Relaxed structures: Zn0.4375Cd0.5625Se/Cd0.1875Mg0.8125S0.5625Se0.4375 on InP(001)

Each layer is strained to the substrate's lattice, and an alloy is one quasirandom cell.

Bulk Cd0.1875Mg0.8125S0.5625Se0.4375, strained in its (001) plane (3 Cd, 13 Mg, 9 S and 7 Se atoms), relaxed in r2SCAN+rVV10:
32
Lattice="8.3226 0 0 0 8.3226 0 0 0 11.3839" pbc="T T T"
Cd 8.262 8.313 0.632
Mg 4.222 0.059 0.685
Mg 8.319 4.16 0.741
Mg 4.167 4.102 0.798
Se 2.109 0.04 2.136
S 6.201 0.025 2.148
S 2.065 4.146 2.088
S 6.261 4.142 2.104
Mg 6.235 6.234 3.415
Mg 6.299 2.1 3.501
Mg 2.086 6.179 3.473
Mg 2.022 2.179 3.562
S 8.306 2.177 4.919
Se 4.179 6.202 4.949
Se 8.303 6.153 4.907
Se 4.175 2.122 4.962
Cd 8.301 0.053 6.327
Mg 4.164 8.32 6.376
Mg 8.308 4.101 6.455
Mg 4.177 4.163 6.51
S 6.26 4.14 7.841
S 2.066 4.195 7.799
Se 6.201 0.018 7.926
Se 2.107 8.273 7.88
Cd 2.104 2.148 9.332
Mg 6.241 2.177 9.315
Mg 2.024 6.14 9.3
Mg 6.299 6.144 9.257
S 4.238 2.123 10.744
S 8.266 2.173 10.691
S 8.309 6.14 10.661
Se 4.175 6.199 10.707

A superlattice of the two layers (18 Cd, 20 Mg, 13 S, 35 Se and 10 Zn atoms), relaxed in r2SCAN:
96
Lattice="8.3226 0 0 0 8.3226 0 0 0 34.894" pbc="T T T"
Cd 4.128 0.023 0.643
Zn 0.025 0.091 0.607
Zn 0.016 4.08 0.65
Cd 4.15 4.133 0.767
Se 6.358 0.017 2.038
Se 1.957 0.113 2.136
Se 6.39 4.148 2.133
Se 1.936 4.046 2.203
Zn 2.003 2.051 3.646
Cd 2.012 6.267 3.646
Cd 6.286 2.044 3.709
Cd 6.322 6.282 3.67
Se 4.017 2.073 5.058
Se 0.123 1.957 5.222
Se 4.16 6.239 5.176
Se 0.011 6.358 5.358
Cd 4.101 0.035 6.748
Cd 0.032 4.115 6.725
Cd 4.093 4.115 6.738
Zn 0.036 0.038 6.759
Se 6.35 0.125 8.161
Se 1.949 0.001 8.298
Se 6.239 4.05 8.271
Se 2.047 4.164 8.405
Zn 2.007 2.055 9.686
Zn 6.316 2.056 9.677
Zn 2.004 6.271 9.695
Cd 6.32 6.28 9.682
Se 4.16 2.034 10.889
Se 4.045 6.28 11.019
Se 0.002 2.072 11.145
Se 0.12 6.251 11.27
Cd 4.094 4.111 12.488
Zn 0.036 0.037 12.581
Cd 4.105 0.048 12.601
Zn 0.037 4.124 12.566
Se 6.317 4.166 13.905
Se 6.346 0.003 13.974
Se 1.959 0.127 14.122
Se 1.983 4.046 14.076
Cd 6.259 2.113 15.545
Cd 6.258 6.217 15.545
Zn 2.042 2.103 15.584
Cd 2.061 6.236 15.564
Se 4.057 2.096 17.016
Se 0.088 2.164 17.064
Se 4.171 6.24 17.155
Se 8.309 6.177 17.177
Cd 8.293 0.042 18.611
Mg 4.207 0.05 18.56
Mg 4.14 4.124 18.594
Mg 0.013 4.138 18.677
S 6.219 4.123 19.94
S 6.171 0.047 20.037
S 2.097 4.141 19.984
Se 2.153 0.031 20.085
Mg 6.214 6.218 21.26
Mg 6.271 2.119 21.379
Mg 2.103 6.153 21.381
Mg 2.045 2.183 21.46
S 8.299 2.186 22.773
Se 8.285 6.141 22.756
Se 4.198 6.198 22.83
Se 4.181 2.131 22.863
Cd 8.303 0.05 24.173
Mg 4.183 8.317 24.244
Mg 8.303 4.098 24.319
Mg 4.183 4.174 24.388
S 6.259 4.138 25.707
S 2.068 4.2 25.651
Se 2.116 8.28 25.727
Se 6.21 0.016 25.786
Mg 2.048 6.148 27.137
Mg 6.287 6.145 27.109
Cd 2.127 2.153 27.19
Mg 6.227 2.172 27.169
S 8.264 2.175 28.511
S 8.317 6.132 28.464
S 4.25 2.124 28.627
Se 4.181 6.19 28.577
Cd 8.266 8.303 29.804
Mg 4.249 0.051 29.944
Mg 8.316 4.164 29.922
Mg 4.19 4.101 30.076
Se 2.091 0.019 31.326
S 2.031 4.139 31.292
S 6.317 4.153 31.343
S 6.248 0.005 31.369
Mg 6.37 2.088 32.693
Mg 1.966 2.154 32.729
Mg 2.037 6.166 32.666
Mg 6.309 6.232 32.67
Se 4.174 2.122 33.975
Se 4.164 6.2 34.034
S 0.001 2.101 34.207
Se 0.025 6.231 34.245
